Relaxed structures from a DFT study of interstitial H in amorphous In-Ga-Zn oxide (In:Ga:Zn = 1:1:2)

They can include metastable forms and reference structures, such as a clean host or a free molecule. Learned potentials proposed many of the starting structures, and made any amorphous part.

A periodic cell (Ga18HIn18O90Zn36, charge -1), relaxed in HSE06:
163
Lattice="12.8108 0 0 0 12.8108 0 0 0 12.8108" pbc="T T T"
Ga 1.527 0.183 0.02
O 10.613 0.151 0.095
Zn 0.211 4.341 0.147
O 6.755 5.209 0.266
O 11.877 5.899 0.364
Ga 3.211 3.241 0.542
Zn 7.254 7.117 0.542
O 3.856 9.134 0.513
O 8.7 10.322 0.619
O 2.429 1.621 0.684
Zn 1.922 8.56 0.729
In 4.369 11.308 0.724
Ga 9.087 12.105 0.713
O 1.997 4.614 0.774
O 5.039 0.493 0.877
Ga 6.766 0.857 0.967
O 12.016 2.672 1.007
O 4.425 5.944 1.328
Ga 11.442 9.821 1.449
O 0.615 12.45 1.522
O 7.098 2.623 1.556
Ga 10.443 3.467 1.584
In 11.618 0.593 1.929
In 5.883 4.485 2.02
Ga 2.724 5.808 2.004
O 4.288 3.164 2.103
O 10.782 8.212 2.06
Zn 5.002 8.644 2.061
O 0.452 9.543 2.095
O 7.973 12.773 2.069
Zn 3.611 1.027 2.193
Zn 11.469 6.376 2.203
O 1.952 7.427 2.231
O 6.937 7.986 2.173
Zn 7.667 9.897 2.238
O 5.792 10.523 2.266
O 10.76 11.368 2.264
O 3.375 11.835 2.487
O 9.953 2.03 2.619
O 10.226 4.938 2.585
In 1.477 11.185 2.952
In 8.002 1.71 3.342
O 7.013 5.317 3.493
Ga 0.679 8.193 3.528
O 2.593 4.965 3.631
Zn 5.116 11.629 3.629
O 12.779 6.397 3.704
Zn 10.071 8.293 3.844
O 12.002 0.714 3.935
O 4.79 8.097 3.9
O 8.784 9.787 3.871
O 3.028 1.527 4.03
Zn 3.574 3.363 3.952
Zn 9.985 11.514 4.017
Zn 9.084 4.905 4.112
O 6.168 0.607 4.245
In 6.697 7.276 4.206
O 1.997 9.318 4.384
Ga 0.979 5.056 4.462
Zn 10.612 1.792 4.609
O 0.356 3.353 4.59
O 9.053 0.361 4.696
In 1.022 1.288 4.697
O 8.155 3.255 4.792
O 12.036 8.575 4.771
O 1.299 12.021 4.782
O 9.767 6.607 4.856
Ga 3.433 8.348 5.05
Zn 4.426 0.879 5.287
Zn 6.598 4.218 5.275
O 4.22 11.688 5.342
O 4.739 3.681 5.469
Ga 7.443 0.108 5.574
O 2.852 6.771 5.658
O 7.347 8.454 5.767
Ga 8.53 9.894 5.826
O 10.299 10.689 5.758
O 10.544 3.002 6.016
Zn 4.301 5.586 5.969
O 6.187 6.019 5.978
In 11.487 6.604 6.019
O 7.203 11.187 6.021
In 2.328 10.918 6.142
Ga 11.737 9.697 6.226
O 0.528 5.45 6.277
Zn 5.387 10.627 6.485
O 3.805 9.377 6.616
O 0.983 1.695 6.698
In 12.464 3.392 6.659
O 7.23 1.306 6.904
Zn 8.837 2.539 6.913
O 0.408 10.384 7.026
O 4.146 1.272 7.141
Zn 6.902 7.316 7.243
Zn 1.97 6.295 7.326
O 11.152 8.262 7.283
Zn 4.198 3.208 7.427
O 3.53 4.992 7.746
O 11.142 5.333 7.674
H 9.705 1.211 7.826
O 8.803 9.746 7.757
Zn 2.306 1.057 7.91
O 8.075 3.944 8.104
O 2.325 11.819 8.211
Zn 9.358 5.318 8.328
O 5.568 11.284 8.301
In 5.862 0.779 8.383
O 8.466 7.051 8.522
Ga 9.809 8.405 8.528
Zn 3.885 8.654 8.469
Zn 11.076 1.333 8.64
Ga 0.512 11.352 8.579
O 12.313 2.954 8.695
O 2.269 7.597 8.675
O 5.55 7.621 8.651
In 7.568 10.812 8.947
O 5.41 2.827 8.981
Zn 4.485 5.955 9.096
O 12.142 12.613 9.078
Zn 3.942 11.556 9.445
O 2.465 2.091 9.51
Ga 6.867 3.8 9.483
In 12.083 4.857 9.585
O 7.433 12.748 9.579
O 6.175 5.401 10.136
O 4.723 0.367 10.216
Zn 0.744 2.201 10.152
In 7.134 7.342 10.208
O 10.52 8.45 10.2
O 3.743 9.687 10.209
O 0.338 10.409 10.175
O 10.088 5.069 10.262
O 0.123 6.576 10.259
Ga 1.869 7.072 10.404
O 7.6 9.349 10.373
O 10.397 1.635 10.534
Zn 4.093 2.254 10.478
Zn 8.937 0.404 10.701
Zn 9.541 3.295 10.731
O 3.401 6.171 10.749
O 9.699 11.383 10.651
O 7.654 2.92 10.876
Zn 12.326 8.59 10.895
Zn 2.018 10.209 11.13
In 11.676 11.804 11.103
O 12.673 3.579 11.23
Zn 6.226 12.423 11.2
O 0.269 0.604 11.555
In 9.325 9.508 11.614
O 1.424 8.397 11.697
Ga 4.857 9.181 11.658
O 5.783 7.614 11.863
Zn 11.623 1.934 12.037
O 4.341 3.508 11.955
In 4.889 5.585 12.03
O 8.648 7.315 12.021
O 5.647 10.782 11.986
In 10.144 5.933 12.156
O 7.741 0.254 12.323
O 2.588 11.595 12.316
O 11.474 9.9 12.405
Zn 7.658 3.549 12.673
O 9.594 3.923 12.779

A periodic cell (Ga18HIn18O90Zn36, charge -1), relaxed in r2SCAN:
163
Lattice="12.8108 0 0 0 12.8108 0 0 0 12.8108" pbc="T T T"
Ga 1.446 0.214 0.09
O 10.62 0.291 0.169
O 6.838 5.159 0.254
O 11.943 5.841 0.301
Ga 9.017 12.163 0.333
Zn 0.239 4.194 0.397
Ga 3.262 3.212 0.521
Zn 7.301 7.075 0.569
O 3.872 9.113 0.586
O 2.401 1.64 0.696
O 2.067 4.62 0.664
O 8.797 10.341 0.656
Zn 1.942 8.595 0.784
In 4.336 11.317 0.769
O 5.003 0.504 0.936
Ga 6.74 0.861 0.952
O 12.029 2.66 1.117
O 4.453 5.927 1.322
Ga 11.504 9.867 1.419
O 7.131 2.609 1.57
O 0.567 12.551 1.622
Ga 10.441 3.46 1.662
O 8.001 12.72 1.943
In 5.9 4.422 1.994
Ga 2.728 5.774 1.97
O 10.861 8.204 1.952
O 0.514 9.569 2.032
In 11.536 0.641 2.083
O 4.281 3.118 2.119
Zn 11.572 6.376 2.13
Zn 5.041 8.571 2.079
Zn 3.556 1.038 2.249
O 1.821 7.334 2.203
O 7.018 8.022 2.171
Zn 7.616 10.037 2.155
O 5.742 10.497 2.314
O 10.98 11.329 2.422
O 3.342 11.857 2.544
O 9.911 2.01 2.603
O 10.29 4.993 2.606
In 1.414 11.244 3.007
In 8.059 1.622 3.367
O 2.503 4.861 3.528
O 7.014 5.295 3.468
Ga 0.598 8.206 3.474
Zn 9.933 8.402 3.594
Zn 5.092 11.653 3.642
O 4.774 7.852 3.844
O 12.717 6.379 3.854
O 8.638 9.836 3.893
Zn 9.87 11.419 3.934
Zn 3.557 3.345 3.987
Zn 9.001 5.012 4.005
O 12.014 0.872 4.099
O 3.002 1.507 4.115
In 6.843 7.311 4.223
O 6.176 0.599 4.33
O 1.939 9.251 4.341
O 11.897 8.667 4.61
O 9.345 6.868 4.653
O 8.971 0.235 4.753
Ga 1.2 5.276 4.762
In 1.04 1.322 4.942
O 8.286 3.324 4.851
Ga 3.362 8.201 4.915
O 1.296 12.014 4.887
O 0.63 3.488 4.995
Zn 6.606 4.213 5.197
Zn 10.653 1.021 5.335
Zn 4.352 0.745 5.402
O 4.754 3.788 5.439
O 4.24 11.546 5.354
O 2.682 6.593 5.524
In 11.327 6.641 5.654
Ga 7.348 0.165 5.763
O 7.017 8.711 5.829
O 10.289 10.738 5.755
Ga 8.517 9.935 5.866
Zn 4.36 5.677 5.971
O 6.277 6.04 5.981
In 2.345 10.775 6.146
Ga 11.694 9.66 6.175
Zn 5.476 10.312 6.319
O 7.288 11.254 6.34
O 0.394 5.693 6.5
O 3.754 9.16 6.466
O 10.57 4.938 6.641
In 12.288 3.567 6.722
Zn 8.799 2.846 6.767
O 10.607 2.091 6.882
H 5.528 12.619 6.939
O 0.538 1.436 6.965
O 7.429 1.515 6.972
O 0.389 10.238 7.027
O 3.789 1.518 7.064
Zn 6.946 7.356 7.242
O 11.108 8.137 7.155
Zn 4.03 3.342 7.401
Zn 1.911 6.491 7.403
O 3.521 5.136 7.726
O 8.851 9.678 7.744
Zn 2.132 1.053 7.97
Zn 9.531 5.398 8.171
O 2.296 11.767 8.192
In 5.819 0.914 8.268
O 5.316 10.482 8.316
O 8.326 3.886 8.399
Zn 11.557 1.36 8.464
O 8.534 7.014 8.494
Ga 9.872 8.374 8.506
Zn 4.135 8.809 8.475
Ga 0.494 11.256 8.557
O 5.657 7.565 8.688
O 2.486 7.746 8.685
O 12.468 3.247 8.765
In 7.354 10.644 8.76
O 5.374 2.885 8.938
O 11.976 12.412 9.019
Zn 4.495 6.019 9.106
Zn 3.934 11.481 9.352
O 7.343 12.599 9.432
Ga 6.843 3.791 9.539
O 2.443 2.042 9.59
In 12.385 4.885 9.967
O 4.721 0.302 10.09
Zn 9.51 3.3 10.092
O 10.289 5.114 10.12
O 0.262 6.745 10.103
O 6.191 5.387 10.175
In 7.194 7.314 10.233
O 10.59 8.552 10.16
O 0.37 10.413 10.205
O 10.398 1.632 10.258
O 7.661 9.336 10.349
Zn 0.826 2.17 10.411
Ga 2.021 7.253 10.405
O 3.714 9.669 10.367
Zn 8.831 0.503 10.451
Zn 4.112 2.197 10.477
O 7.728 2.862 10.846
O 3.424 6.161 10.766
Zn 12.378 8.628 10.919
O 9.591 11.56 11.067
In 11.66 11.826 11.116
Zn 6.202 12.328 11.105
Zn 2.026 10.272 11.198
O 12.681 3.464 11.438
O 0.214 0.611 11.572
In 9.341 9.477 11.629
Ga 4.884 9.17 11.736
O 1.438 8.431 11.753
O 4.42 3.447 11.94
O 5.838 7.607 11.911
In 4.932 5.564 12.038
O 8.7 7.261 12.005
Zn 11.361 1.966 12.066
In 10.142 5.796 12.144
O 5.702 10.772 12.081
O 7.635 0.358 12.195
O 11.511 9.935 12.382
O 2.533 11.625 12.424
Zn 7.78 3.472 12.648
O 9.695 3.823 12.773

A periodic cell (Ga18HIn18O90Zn36, charge -1), relaxed in HSE06:
163
Lattice="12.8108 0 0 0 12.8108 0 0 0 12.8108" pbc="T T T"
Ga 1.439 0.208 0.099
O 10.594 0.225 0.13
O 6.799 5.168 0.267
O 11.92 5.837 0.308
Zn 0.212 4.197 0.374
Ga 3.242 3.23 0.519
Zn 7.283 7.084 0.548
Ga 9.005 12.173 0.511
O 3.861 9.124 0.584
O 8.748 10.356 0.613
O 2.41 1.639 0.658
O 2.032 4.605 0.723
Zn 1.931 8.593 0.771
In 4.333 11.323 0.756
O 5.013 0.501 0.916
Ga 6.739 0.877 0.969
O 12 2.631 1.076
O 4.426 5.911 1.325
Ga 11.512 9.863 1.416
O 7.113 2.615 1.595
Ga 10.417 3.439 1.608
O 0.566 12.577 1.642
In 5.883 4.435 1.997
Ga 2.71 5.786 1.986
O 10.878 8.212 1.963
O 0.516 9.59 2.042
O 7.958 12.736 2.011
In 11.521 0.635 2.057
O 4.275 3.132 2.105
Zn 11.543 6.367 2.149
Zn 5.027 8.616 2.094
Zn 3.549 1.049 2.214
O 1.82 7.351 2.2
O 6.985 8.003 2.166
Zn 7.617 9.98 2.163
O 5.746 10.518 2.304
O 10.906 11.346 2.352
O 9.866 1.974 2.506
O 3.343 11.871 2.516
O 10.284 4.948 2.568
In 1.435 11.249 2.989
In 8.068 1.647 3.399
O 7.021 5.287 3.459
Ga 0.621 8.224 3.489
O 2.525 4.913 3.576
Zn 9.982 8.383 3.637
Zn 5.093 11.676 3.632
O 12.725 6.406 3.846
O 4.785 7.929 3.875
O 8.679 9.82 3.852
Zn 9.865 11.407 3.925
Zn 3.551 3.362 3.961
Zn 9.035 4.995 4.001
O 11.961 0.87 4.071
O 2.961 1.539 4.069
In 6.792 7.282 4.203
O 6.173 0.624 4.339
O 1.965 9.284 4.339
O 9.534 6.782 4.637
O 11.941 8.684 4.63
Ga 1.14 5.249 4.721
O 8.97 0.233 4.752
In 1 1.345 4.849
O 1.244 12.034 4.841
O 8.293 3.316 4.868
O 0.501 3.497 4.89
Ga 3.392 8.272 4.97
Zn 6.608 4.215 5.192
O 4.152 11.657 5.309
Zn 4.338 0.834 5.355
Zn 10.658 0.968 5.374
O 4.756 3.761 5.417
O 2.733 6.668 5.549
Ga 7.349 0.127 5.744
In 11.373 6.619 5.709
O 10.28 10.722 5.746
O 7.29 8.507 5.789
Ga 8.526 9.895 5.854
Zn 4.339 5.655 5.952
O 6.249 6.011 5.968
In 2.292 10.834 6.12
Ga 11.694 9.663 6.183
O 7.234 11.184 6.21
O 0.444 5.661 6.471
O 3.758 9.29 6.492
Zn 5.342 10.628 6.463
In 12.316 3.517 6.718
O 10.651 4.93 6.737
Zn 8.786 2.807 6.804
O 0.634 1.531 6.864
O 10.604 2.061 6.897
O 7.434 1.45 6.977
O 0.372 10.291 7.025
H 5.549 12.55 7.009
O 3.873 1.506 7.078
Zn 6.971 7.295 7.24
O 11.11 8.152 7.167
Zn 4.084 3.337 7.404
Zn 1.951 6.474 7.384
O 3.538 5.117 7.725
O 8.86 9.721 7.766
Zn 2.166 1.083 7.926
Zn 9.544 5.374 8.217
O 2.31 11.788 8.18
In 5.838 0.905 8.293
O 8.319 3.87 8.422
O 5.36 10.49 8.417
Zn 11.445 1.403 8.547
O 8.55 7.004 8.522
Ga 9.861 8.385 8.51
Zn 4.152 8.816 8.475
Ga 0.517 11.293 8.557
O 5.669 7.556 8.671
O 2.516 7.719 8.687
O 12.476 3.213 8.765
In 7.399 10.638 8.836
O 5.396 2.876 8.942
O 12.075 12.505 9.036
Zn 4.481 6.034 9.11
Zn 3.933 11.496 9.391
O 7.346 12.595 9.46
O 2.449 2.029 9.575
Ga 6.837 3.8 9.556
In 12.383 4.848 9.955
O 4.735 0.316 10.108
O 10.306 5.091 10.148
O 0.276 6.694 10.079
Zn 9.465 3.308 10.202
O 6.187 5.395 10.183
In 7.186 7.31 10.232
O 10.582 8.497 10.171
O 0.361 10.412 10.181
O 10.366 1.64 10.297
Zn 0.828 2.128 10.387
Ga 2.014 7.234 10.393
O 7.663 9.309 10.381
O 3.691 9.672 10.37
Zn 8.865 0.416 10.514
Zn 4.107 2.208 10.47
O 3.417 6.159 10.778
O 9.669 11.461 10.821
O 7.676 2.874 10.885
Zn 12.37 8.616 10.896
In 11.671 11.8 11.091
Zn 6.211 12.35 11.136
Zn 2.004 10.257 11.2
O 12.715 3.449 11.421
O 0.203 0.589 11.589
In 9.36 9.501 11.61
O 1.419 8.413 11.737
Ga 4.862 9.171 11.733
O 4.385 3.473 11.936
O 5.816 7.61 11.897
In 4.919 5.571 12.04
O 8.694 7.252 12.009
Zn 11.397 1.923 12.052
In 10.144 5.819 12.138
O 5.665 10.777 12.062
O 7.675 0.317 12.248
O 11.507 9.934 12.382
O 2.508 11.609 12.438
Zn 7.754 3.498 12.675
O 9.667 3.851 12.74

A periodic cell (Ga18HIn18O90Zn36, charge -1), relaxed in r2SCAN:
163
Lattice="12.8108 0 0 0 12.8108 0 0 0 12.8108" pbc="T T T"
Ga 1.497 0.215 0.137
O 10.614 0.223 0.097
Zn 0.285 4.229 0.262
O 6.819 5.174 0.264
O 11.978 5.862 0.335
Zn 7.373 7.071 0.548
O 3.763 9.05 0.535
Ga 3.259 3.194 0.551
O 8.698 10.297 0.586
O 2.091 4.626 0.725
In 4.346 11.316 0.677
Ga 9.14 12.087 0.747
O 2.439 1.611 0.819
Zn 1.846 8.545 0.757
Ga 6.775 0.768 0.92
O 5.033 0.466 1.002
O 12.05 2.69 1.069
O 4.463 6.049 1.415
Ga 11.46 9.853 1.431
O 7.136 2.572 1.492
Ga 10.48 3.531 1.615
O 0.532 12.471 1.605
In 11.562 0.695 2.008
In 5.931 4.453 2.008
Ga 2.73 5.779 2.03
O 10.78 8.221 1.97
Zn 4.976 8.363 1.973
O 4.307 3.197 2.134
Zn 11.515 6.409 2.132
O 0.44 9.554 2.094
Zn 7.571 9.893 2.137
O 7.98 12.727 2.092
O 1.81 7.343 2.235
O 6.992 7.929 2.173
O 5.692 10.391 2.179
O 10.686 11.383 2.217
Zn 3.664 0.983 2.299
O 9.926 2.045 2.509
O 3.302 11.761 2.477
O 10.275 5.005 2.635
In 1.395 11.21 3.027
In 8.073 1.748 3.337
O 7.026 5.28 3.515
Ga 0.638 8.201 3.542
O 2.467 4.866 3.61
Zn 4.837 11.149 3.624
Zn 9.926 8.411 3.654
O 12.655 6.4 3.844
O 4.843 8.082 3.902
O 8.584 9.803 3.88
Zn 9.755 11.437 3.893
O 12.03 0.653 4.03
Zn 3.632 3.391 3.995
O 3.064 1.548 4.082
Zn 9.043 5.019 4.084
In 6.859 7.335 4.266
O 6.28 0.981 4.352
O 1.976 9.278 4.399
Ga 0.942 5.052 4.581
O 9.02 0.31 4.689
O 0.164 3.388 4.654
O 9.347 6.88 4.708
O 11.94 8.682 4.66
In 1.048 1.359 4.76
O 8.332 3.341 4.941
O 1.399 12.07 4.863
Ga 3.432 8.28 5.02
Zn 6.634 4.214 5.228
Zn 4.509 0.823 5.261
Zn 10.708 1.025 5.26
O 4.343 11.62 5.343
O 4.79 3.751 5.492
Ga 7.404 0.246 5.639
O 2.876 6.682 5.623
In 11.339 6.663 5.709
O 10.258 10.735 5.69
O 7.021 8.733 5.901
Ga 8.47 9.979 5.914
Zn 4.418 5.647 6.041
O 6.327 6.049 6.018
O 7.221 11.334 6.072
Ga 11.694 9.717 6.196
In 2.394 10.906 6.205
O 0.496 5.487 6.386
Zn 5.558 10.356 6.378
O 3.807 9.313 6.578
In 12.31 3.452 6.696
O 10.644 4.997 6.73
O 0.999 1.784 6.752
O 10.581 2.083 6.794
Zn 8.718 2.748 6.839
O 0.333 10.456 7.031
O 4.229 1.255 7.123
O 7.362 1.337 7.094
O 11.113 8.198 7.178
Zn 1.987 6.275 7.34
Zn 6.893 7.399 7.301
Zn 4.252 3.198 7.44
O 3.614 5.008 7.778
O 8.86 9.854 7.808
Zn 2.379 1.096 7.9
Zn 9.5 5.45 8.178
O 2.374 11.815 8.21
O 5.389 11.103 8.259
O 8.351 3.869 8.436
In 5.896 0.707 8.498
Zn 11.011 1.203 8.512
O 8.49 7.088 8.507
Ga 9.82 8.455 8.494
Zn 3.914 8.716 8.462
In 9.315 11.844 8.502
O 2.323 7.615 8.642
Ga 0.553 11.447 8.574
O 12.264 3.083 8.735
O 5.563 7.668 8.719
H 6.189 10.775 8.698
O 5.455 2.831 9.003
Zn 4.534 5.984 9.13
O 12.485 0.128 9.151
O 2.419 2.169 9.493
O 7.514 12.555 9.537
Ga 6.861 3.801 9.582
Zn 3.921 11.546 9.643
In 12.431 4.748 9.863
Zn 0.651 1.852 10.05
Zn 9.569 3.387 10.131
O 10.339 5.152 10.075
O 0.295 10.483 10.15
O 4.678 0.366 10.168
O 6.236 5.433 10.173
O 0.211 6.615 10.212
In 7.161 7.479 10.245
O 10.589 8.399 10.151
O 3.639 9.631 10.241
O 10.308 1.661 10.405
Ga 1.945 7.172 10.393
Zn 4.055 2.195 10.478
O 7.648 9.488 10.456
O 9.847 11.353 10.565
Zn 8.538 0.903 10.775
O 3.471 6.282 10.791
Zn 12.356 8.645 10.848
O 7.754 2.844 10.908
Zn 7.032 11.323 10.998
Zn 1.951 10.272 11.157
In 11.705 11.886 11.219
O 0.01 3.39 11.35
In 9.42 9.475 11.585
O 0.238 0.63 11.686
O 1.377 8.446 11.697
Ga 4.728 9.057 11.697
O 4.374 3.486 11.95
O 5.816 7.594 11.937
O 5.518 10.684 11.922
Zn 11.477 2.009 12.032
In 10.254 5.908 12.045
O 8.718 7.28 11.985
In 4.93 5.571 12.064
O 7.753 0.034 12.318
O 2.533 11.629 12.349
O 11.51 9.934 12.398
Zn 7.839 3.54 12.699
O 9.729 3.953 12.745

A periodic cell (Ga18HIn18O90Zn36, charge -1), relaxed in HSE06:
163
Lattice="12.8108 0 0 0 12.8108 0 0 0 12.8108" pbc="T T T"
Ga 1.485 0.217 0.118
O 10.612 0.217 0.11
Zn 0.254 4.216 0.273
O 6.8 5.163 0.267
O 11.934 5.846 0.326
Zn 7.34 7.067 0.542
O 3.768 9.066 0.535
Ga 3.247 3.202 0.554
O 8.706 10.302 0.583
O 2.058 4.605 0.749
In 4.338 11.335 0.661
Ga 9.141 12.088 0.748
O 2.444 1.606 0.787
Zn 1.857 8.545 0.758
Ga 6.777 0.762 0.93
O 5.041 0.457 1.021
O 12.027 2.672 1.075
O 4.441 5.996 1.396
Ga 11.466 9.855 1.439
O 7.13 2.563 1.505
Ga 10.463 3.506 1.632
O 0.538 12.476 1.597
In 11.57 0.688 2.005
In 5.915 4.446 2.001
Ga 2.714 5.769 2.031
O 10.795 8.231 1.994
Zn 4.986 8.444 1.987
O 4.299 3.194 2.134
Zn 11.494 6.403 2.13
O 0.444 9.562 2.107
Zn 7.58 9.901 2.143
O 7.986 12.73 2.092
O 1.81 7.34 2.227
O 6.98 7.937 2.174
O 5.699 10.421 2.168
O 10.699 11.382 2.228
Zn 3.639 0.99 2.285
O 3.29 11.76 2.458
O 9.93 2.03 2.551
O 10.265 4.989 2.629
In 1.391 11.22 3.018
In 8.067 1.734 3.342
O 7.007 5.288 3.498
Ga 0.642 8.198 3.542
O 2.45 4.87 3.618
Zn 4.826 11.189 3.602
Zn 9.937 8.411 3.677
O 12.652 6.399 3.823
O 4.836 8.113 3.901
O 8.595 9.808 3.872
Zn 9.773 11.437 3.91
O 12.051 0.673 4.016
Zn 3.614 3.392 3.993
O 3.055 1.546 4.084
Zn 9.039 5.032 4.08
In 6.816 7.335 4.253
O 6.299 0.975 4.371
O 1.979 9.275 4.394
Ga 0.91 5.041 4.562
O 9.032 0.316 4.699
O 0.145 3.381 4.676
O 9.397 6.867 4.719
O 11.967 8.657 4.691
In 1.05 1.355 4.777
O 8.326 3.343 4.936
O 1.4 12.065 4.852
Ga 3.432 8.296 5.025
Zn 10.704 1.125 5.194
Zn 6.632 4.223 5.209
Zn 4.511 0.831 5.268
O 4.335 11.627 5.331
O 4.793 3.746 5.479
O 2.916 6.696 5.628
Ga 7.425 0.243 5.653
In 11.357 6.664 5.724
O 10.258 10.685 5.688
O 7.036 8.717 5.877
Ga 8.469 9.967 5.906
Zn 4.43 5.635 6.046
O 6.334 6.057 5.998
O 7.229 11.328 6.06
Ga 11.704 9.7 6.212
In 2.386 10.911 6.197
O 0.504 5.509 6.358
Zn 5.55 10.386 6.374
O 3.797 9.335 6.575
O 1.038 1.812 6.746
In 12.328 3.467 6.721
O 10.608 2.102 6.788
Zn 8.732 2.745 6.838
O 10.673 5.016 6.758
O 0.334 10.461 7.035
O 4.25 1.258 7.133
O 7.374 1.329 7.105
O 11.116 8.193 7.196
Zn 2.006 6.274 7.32
Zn 6.905 7.398 7.292
Zn 4.275 3.2 7.438
O 3.633 5.006 7.777
O 8.845 9.837 7.807
Zn 2.394 1.098 7.909
Zn 9.513 5.452 8.194
O 2.376 11.808 8.196
O 5.398 11.098 8.255
Zn 10.941 1.055 8.449
O 8.353 3.874 8.432
In 5.912 0.727 8.51
O 8.49 7.087 8.518
Ga 9.816 8.452 8.498
Zn 3.925 8.723 8.459
In 9.288 11.801 8.52
O 2.355 7.596 8.646
Ga 0.559 11.454 8.573
O 12.322 3.17 8.739
O 5.574 7.664 8.713
H 6.199 10.786 8.692
O 5.472 2.838 9.006
O 12.512 0.15 9.11
Zn 4.525 5.993 9.142
O 2.413 2.136 9.516
O 7.506 12.541 9.545
Ga 6.871 3.812 9.585
Zn 3.93 11.558 9.616
In 12.422 4.782 9.91
Zn 0.61 1.878 10.001
Zn 9.582 3.362 10.088
O 10.332 5.141 10.105
O 0.291 10.498 10.149
O 4.694 0.371 10.157
O 6.241 5.437 10.177
O 0.224 6.639 10.206
In 7.155 7.481 10.244
O 10.582 8.419 10.151
O 3.647 9.641 10.242
O 10.313 1.645 10.377
Ga 1.957 7.179 10.393
Zn 4.051 2.193 10.479
O 7.653 9.473 10.483
O 9.843 11.34 10.588
Zn 8.542 0.896 10.772
O 3.462 6.267 10.804
Zn 12.358 8.64 10.839
O 7.764 2.847 10.898
Zn 7.041 11.317 11.019
Zn 1.951 10.273 11.151
In 11.696 11.87 11.227
O 12.795 3.391 11.358
In 9.425 9.464 11.595
O 0.218 0.608 11.672
O 1.391 8.451 11.695
Ga 4.728 9.067 11.7
O 5.802 7.593 11.923
O 5.515 10.688 11.929
Zn 11.475 1.99 12.02
O 4.359 3.494 11.956
O 8.713 7.263 11.998
In 4.923 5.567 12.064
In 10.201 5.859 12.074
O 7.757 0.044 12.328
O 2.531 11.636 12.34
O 11.513 9.932 12.408
Zn 7.815 3.525 12.695
O 9.7 3.926 12.775
